Relaxed surfaces of MgZn3Se4 (Pmn21)

Miller indices refer to the conventional cell with roughly a = 8.1 Å, b = 7.0 Å, c = 6.6 Å. A slab's termination, or an adsorbate's site, needn't be the most stable one. Unless it was free, the lattice is the bulk crystal's, which may come from another functional.

A (110) slab (4 Mg, 16 Se and 12 Zn atoms), relaxed in r2SCAN:
32
Lattice="6.6406 0 0 0 10.7271 0 0 0 24.1865" pbc="T T F"
Se 0.842 9.952 7.04
Se 4.18 7.608 7.514
Zn 3.057 9.666 7.779
Zn 6.412 8.133 8.099
Se 0.872 3.239 8.323
Mg 0.136 0.864 8.866
Se 4.156 0.723 9.026
Zn 3.038 2.852 9.096
Mg 3.397 6.888 9.822
Se 0.803 6.889 9.911
Zn 0.1 4.5 10.225
Se 4.253 4.51 10.332
Se 0.924 10.719 11.205
Zn 3.399 10.709 11.294
Zn 0.07 8.449 11.665
Se 4.238 8.446 11.728
Se 0.918 3.811 12.459
Zn 3.391 3.808 12.522
Zn 0.078 1.548 12.893
Se 4.244 1.538 12.982
Se 0.933 7.747 13.854
Zn 3.42 7.757 13.961
Se 4.124 5.368 14.276
Mg 0.077 5.369 14.365
Zn 6.358 9.404 15.091
Se 0.836 0.807 15.16
Mg 3.456 0.666 15.32
Se 4.192 9.018 15.863
Zn 3.092 4.124 16.087
Zn 6.377 2.591 16.407
Se 0.859 4.649 16.672
Se 4.162 2.305 17.147

A (110) slab (4 Mg, 16 Se and 12 Zn atoms), relaxed in r2SCAN:
32
Lattice="6.6406 0 0 0 10.7271 0 0 0 24.0349" pbc="T T F"
Se 0.704 2.394 7.031
Se 4.186 10.552 7.494
Mg 3.081 2.048 7.686
Zn 6.407 0.452 8.003
Se 0.85 6.181 8.321
Zn 0.149 3.924 8.853
Se 4.261 3.867 9.016
Zn 3.062 5.949 9.037
Se 0.905 9.88 9.705
Zn 3.389 9.958 9.698
Zn 0.08 7.557 10.148
Se 4.24 7.688 10.19
Se 0.933 3.124 11.082
Zn 3.408 3.041 11.211
Mg 0.084 0.73 11.548
Se 4.133 0.715 11.579
Se 0.812 6.946 12.456
Mg 3.404 6.932 12.487
Zn 0.087 4.62 12.824
Se 4.254 4.538 12.953
Se 0.919 10.701 13.845
Zn 3.401 0.104 13.887
Zn 0.068 8.431 14.336
Se 4.225 8.509 14.33
Zn 6.382 1.712 14.998
Se 0.941 3.794 15.018
Zn 3.469 3.737 15.182
Se 4.171 1.48 15.714
Zn 3.087 7.209 16.031
Mg 6.401 5.614 16.349
Se 0.866 7.837 16.541
Se 4.024 5.267 17.004

A (010) slab (4 Mg, 16 Se and 12 Zn atoms), relaxed in r2SCAN:
32
Lattice="6.6406 0 0 0 8.1101 0 0 0 26.0851" pbc="T T F"
Se 4.105 1.975 6.987
Se 4.105 6.135 6.987
Zn 6.293 2.005 7.759
Zn 6.293 6.105 7.759
Zn 3.446 0 8.223
Se 0.897 0 8.283
Mg 3.414 4.055 8.273
Se 0.791 4.055 8.407
Se 4.131 0 10.635
Mg 0.071 0 10.744
Se 4.232 4.055 10.748
Zn 0.049 4.055 10.791
Zn 3.405 2.017 11.85
Se 0.938 2.087 11.93
Se 0.938 6.023 11.93
Zn 3.405 6.093 11.85
Zn 0.084 2.038 14.235
Se 4.259 1.968 14.156
Zn 0.084 6.072 14.235
Se 4.259 6.142 14.156
Se 0.912 0 15.337
Zn 3.369 0 15.294
Mg 3.391 4.055 15.341
Se 0.811 4.055 15.451
Se 4.111 0 17.678
Mg 0.094 0 17.812
Se 4.218 4.055 17.802
Zn 0.126 4.055 17.862
Zn 2.972 2.05 18.326
Zn 2.972 6.06 18.326
Se 0.785 2.08 19.098
Se 0.785 6.03 19.098

A (100) slab (4 Mg, 16 Se and 12 Zn atoms), relaxed in r2SCAN with the first 16 atoms held:
32
Lattice="6.6406 0 0 0 7.0212 0 0 0 28.5694" pbc="T T F"
Se 4.067 1.144 11.215
Mg 0.002 1.159 11.215
Se 0.856 5.762 11.215
Zn 3.315 5.815 11.215
Zn 3.321 2.353 13.236
Se 4.181 4.649 13.186
Zn 0 4.668 13.249
Se 0.86 2.372 13.299
Zn 6.635 1.206 15.27
Se 4.176 1.259 15.27
Se 0.747 5.877 15.27
Mg 3.322 5.862 15.27
Se 0.86 2.372 17.241
Zn 3.321 2.353 17.304
Zn 0 4.668 17.291
Se 4.181 4.649 17.354
Se 4.132 1.377 7.04
Se 0.658 5.767 7.038
Zn 6.351 0.83 7.638
Mg 3.053 6.215 7.59
Zn 3.348 2.32 9.135
Se 0.856 2.365 9.113
Zn 0.015 4.696 9.125
Se 4.172 4.647 9.238
Se 4.08 1.143 19.316
Se 0.868 5.77 19.311
Mg 0.037 1.181 19.398
Zn 3.355 5.78 19.398
Zn 3.04 2.721 20.845
Zn 6.387 4.281 20.853
Se 4.138 4.74 21.445
Se 0.822 2.298 21.551

A (120) slab (8 Mg, 32 Se and 24 Zn atoms), relaxed in r2SCAN:
64
Lattice="6.6406 0 0 0 17.6746 0 0 0 28.3838" pbc="T T F"
Se 4.146 4.628 7.061
Se 0.82 7.004 7.338
Zn 6.358 4.97 7.796
Zn 3.04 6.51 7.945
Se 4.143 0.767 8.638
Mg 3.436 3.162 9.026
Se 0.814 3.259 9.151
Zn 6.323 1.128 9.347
Se 4.141 7.875 9.637
Mg 0.121 8.039 9.564
Se 0.853 10.469 9.74
Se 4.148 14.846 10.194
Zn 3.025 9.886 10.36
Zn 3.473 17.144 10.567
Se 0.924 17.175 10.622
Zn 6.344 15.11 10.92
Zn 0.074 4.246 11.321
Se 4.246 4.195 11.29
Se 0.925 6.527 11.545
Zn 3.395 6.479 11.567
Zn 0.071 11.095 11.929
Se 4.227 11.124 12.026
Mg 3.376 13.569 12.23
Se 0.788 13.479 12.33
Se 4.143 0.424 12.792
Mg 0.085 0.483 12.873
Zn 3.417 2.759 13.105
Se 0.95 2.875 13.146
Se 4.258 7.505 13.614
Zn 0.094 7.452 13.664
Se 0.902 9.769 13.854
Zn 3.367 9.791 13.896
Zn 0.047 14.395 14.488
Se 4.222 14.416 14.53
Zn 3.414 16.733 14.72
Se 0.938 16.68 14.769
Se 4.27 3.635 15.238
Zn 0.096 3.752 15.279
Mg 3.405 6.028 15.511
Se 0.822 6.087 15.591
Se 4.108 10.706 16.054
Mg 0.056 10.616 16.154
Se 0.907 13.061 16.357
Zn 3.391 13.09 16.454
Zn 0.074 0.032 16.817
Se 4.245 17.658 16.839
Se 0.926 2.316 17.094
Zn 3.394 2.265 17.062
Zn 3.024 9.075 17.464
Zn 0.153 7.042 17.817
Se 4.244 7.011 17.762
Zn 6.345 14.299 18.024
Se 0.828 9.339 18.189
Se 4.173 13.716 18.644
Se 0.821 16.31 18.746
Mg 3.442 16.146 18.82
Zn 3.003 5.382 19.037
Se 4.134 3.251 19.232
Mg 0.115 3.349 19.357
Se 0.822 5.743 19.746
Zn 6.36 0.001 20.439
Zn 3.037 1.54 20.588
Se 4.14 17.181 21.046
Se 0.825 1.882 21.322
